Relaxed crystal structures

ZnNi2O4 (I41/a), relaxed in r2SCAN+U:
{"group": "I4_1/a", "origin": 2, "cell": {"a": 5.861, "c": 8.013}, "sites": [["Zn", "4a", 0, 0.25, 0.125], ["Ni", "8d", 0, 0, 0.5], ["O", "16f", 0.0225, 0.9776, 0.2644]]}

Zn2NiO4 (P4122), relaxed in r2SCAN+U:
{"group": "P4_122", "cell": {"a": 5.882, "c": 8.1}, "sites": [["Zn", "4c", 0.2498, 0.2498, 0.375], ["Zn", "4a", 0, 0.2486, 0], ["Ni", "4b", 0.5, 0.2591, 0], ["O", "8d", 0.9645, 0.2729, 0.2536], ["O", "8d", 0.5178, 0.2699, 0.2307]]}

ZnNi3O5 (Pbcm), relaxed in r2SCAN+U:
{"group": "Pbcm", "cell": {"a": 2.886, "b": 9.519, "c": 12.096}, "sites": [["Zn", "4d", 0.7757, 0.277, 0.25], ["Ni", "4c", 0.2205, 0.25, 0], ["Ni", "8e", 0.7278, 0.0207, 0.1101], ["O", "4d", 0.7173, 0.9236, 0.25], ["O", "8e", 0.2747, 0.8881, 0.041], ["O", "8e", 0.2074, 0.1627, 0.1403]]}

Zn5Ni2O9 (I41/acd), relaxed in r2SCAN+U:
{"group": "I4_1/acd", "origin": 2, "cell": {"a": 12.311, "c": 8.487}, "sites": [["Zn", "8b", 0, 0.25, 0.125], ["Zn", "32g", 0.1705, 0.2605, 0.3805], ["Ni", "16f", 0.1729, 0.4229, 0.125], ["O", "8a", 0, 0.25, 0.375], ["O", "32g", 0.1681, 0.2702, 0.1286], ["O", "32g", 0.3255, 0.4158, 0.0963]]}

Zn10Ni3O16 (P2/m), relaxed in r2SCAN+U:
{"group": "P2/m", "cell": {"a": 5.965, "b": 11.545, "c": 8.454, "beta": 91.45}, "sites": [["Zn", "1c", 0, 0, 0.5], ["Zn", "1g", 0.5, 0, 0.5], ["Zn", "2m", 0.2466, 0, 0.1177], ["Zn", "2i", 0, 0.2411, 0], ["Zn", "2j", 0.5, 0.2456, 0], ["Zn", "2k", 0, 0.2537, 0.5], ["Zn", "2l", 0.5, 0.2429, 0.5], ["Zn", "4o", 0.2506, 0.3734, 0.2483], ["Zn", "4o", 0.7491, 0.3784, 0.2464], ["Ni", "4o", 0.75, 0.1229, 0.2451], ["Ni", "1b", 0, 0.5, 0], ["Ni", "1h", 0.5, 0.5, 0.5], ["O", "2m", 0.9654, 0, 0.2533], ["O", "2m", 0.5359, 0, 0.2473], ["O", "4o", 0.7523, 0.1311, 0.0253], ["O", "4o", 0.7476, 0.124, 0.4672], ["O", "4o", 0.9717, 0.2432, 0.2621], ["O", "4o", 0.5284, 0.2424, 0.2411], ["O", "4o", 0.2213, 0.3786, 0.0136], ["O", "4o", 0.2782, 0.3779, 0.484], ["O", "2n", -0.0075, 0.5, 0.2195], ["O", "2n", 0.5095, 0.5, 0.2806]]}

Zn6NiO8 (Fm-3m), relaxed in r2SCAN+U:
{"group": "Fm-3m", "cell": {"a": 8.452}, "sites": [["Ni", "4a", 0, 0, 0], ["Zn", "24d", 0, 0.25, 0.25], ["O", "8c", 0.25, 0.25, 0.25], ["O", "24e", 0.2228, 0, 0]]}

Zn10Ni3O16 (Cmce), relaxed in r2SCAN+U:
{"group": "Cmce", "cell": {"a": 5.881, "b": 23.249, "c": 8.485}, "sites": [["Zn", "8f", 0, 0.0617, 0.6352], ["Zn", "8e", 0.25, 0.0601, 0.25], ["Zn", "8e", 0.25, 0.1847, 0.25], ["Zn", "8e", 0.25, 0.1842, 0.75], ["Zn", "8f", 0, 0.2542, 0.0007], ["Ni", "4a", 0, 0, 0], ["Ni", "8f", 0, 0.1237, 0.9939], ["O", "8f", 0, 0.0032, 0.221], ["O", "16g", 0.2199, 0.0601, 1.0003], ["O", "8f", 0, 0.124, 0.2152], ["O", "8f", 0, 0.1276, 0.7751], ["O", "16g", 0.2318, 0.1869, 0.0007], ["O", "8f", 0, 0.2493, 0.251]]}

Zn10Ni3O16 (Pmn21), relaxed in r2SCAN+U:
{"group": "Pmn2_1", "cell": {"a": 5.943, "b": 11.619, "c": 8.467}, "sites": [["Zn", "2a", 0, 0.1238, 0.6361], ["Zn", "2a", 0, 0.8753, 0.3627], ["Zn", "4b", 0.2504, 0.1195, 0.2503], ["Zn", "4b", 0.2458, 0.3668, 0.2557], ["Zn", "4b", 0.2542, 0.633, 0.2443], ["Zn", "2a", 0, 0.5009, 0.0003], ["Zn", "2a", 0, 0.521, 0.4996], ["Ni", "2a", 0, 0.0004, 0.0002], ["Ni", "2a", 0, 0.2456, 0.9942], ["Ni", "2a", 0, 0.7549, 0.0059], ["O", "2a", 0, 0.0066, 0.2223], ["O", "2a", 0, 0.9938, 0.7783], ["O", "4b", 0.2148, 0.1226, 0.9989], ["O", "4b", 0.2151, 0.8787, 0.0016], ["O", "2a", 0, 0.2467, 0.2156], ["O", "2a", 0, 0.7537, 0.7844], ["O", "2a", 0, 0.2545, 0.7752], ["O", "2a", 0, 0.7443, 0.2254], ["O", "4b", 0.2189, 0.3663, 0.0005], ["O", "4b", 0.2171, 0.6365, 0.9997], ["O", "2a", 0, 0.4986, 0.2756], ["O", "2a", 0, 0.5034, 0.7245]]}

Zn10Ni3O16 (C2/m), relaxed in r2SCAN:
{"group": "C2/m", "cell": {"a": 24.74, "b": 5.94, "c": 8.469, "beta": 110.06}, "sites": [["Zn", "4i", 0.0616, 0, 0.6978], ["Zn", "4i", 0.5625, 0, 0.9249], ["Zn", "8j", 0.0598, 0.2504, 0.3101], ["Zn", "8j", 0.1837, 0.2455, 0.4393], ["Zn", "8j", 0.1832, 0.2455, 0.9269], ["Zn", "4i", 0.2504, 0, 0.2484], ["Zn", "4i", 0.2608, 0, 0.7624], ["Ni", "2a", 0, 0, 0], ["Ni", "2d", 0, 0.5, 0.5], ["Ni", "4i", 0.1227, 0, 0.1173], ["Ni", "4i", 0.6226, 0, 0.6276], ["O", "4i", 0.0034, 0, 0.2251], ["O", "4i", 0.5031, 0, 0.2811], ["O", "8j", 0.0611, 0.2143, 0.0599], ["O", "8j", 0.0608, 0.285, 0.5619], ["O", "4i", 0.1235, 0, 0.3392], ["O", "4i", 0.6233, 0, 0.4071], ["O", "4i", 0.1269, 0, 0.9028], ["O", "4i", 0.6277, 0, 0.8522], ["O", "8j", 0.183, 0.2187, 0.1847], ["O", "8j", 0.1818, 0.283, 0.6802], ["O", "4i", 0.2507, 0, 0.5276], ["O", "4i", 0.2503, 0, 0.9759]]}

Zn10Ni3O16 (C2/m), relaxed in r2SCAN+U:
{"group": "C2/m", "cell": {"a": 24.739, "b": 5.941, "c": 8.467, "beta": 110.06}, "sites": [["Zn", "4i", 0.0617, 0, 0.6978], ["Zn", "4i", 0.5625, 0, 0.9251], ["Zn", "8j", 0.0598, 0.2504, 0.31], ["Zn", "8j", 0.1837, 0.2458, 0.439], ["Zn", "8j", 0.1832, 0.2457, 0.9272], ["Zn", "4i", 0.2504, 0, 0.2484], ["Zn", "4i", 0.2602, 0, 0.7618], ["Ni", "2a", 0, 0, 0], ["Ni", "2d", 0, 0.5, 0.5], ["Ni", "4i", 0.1227, 0, 0.1174], ["Ni", "4i", 0.6226, 0, 0.6276], ["O", "4i", 0.0034, 0, 0.2252], ["O", "4i", 0.5031, 0, 0.2809], ["O", "8j", 0.0611, 0.2147, 0.06], ["O", "8j", 0.0608, 0.2846, 0.5618], ["O", "4i", 0.1235, 0, 0.3395], ["O", "4i", 0.6233, 0, 0.4069], ["O", "4i", 0.1269, 0, 0.9027], ["O", "4i", 0.6277, 0, 0.8523], ["O", "8j", 0.1831, 0.219, 0.1848], ["O", "8j", 0.1819, 0.2827, 0.6803], ["O", "4i", 0.2507, 0, 0.5274], ["O", "4i", 0.2502, 0, 0.976]]}
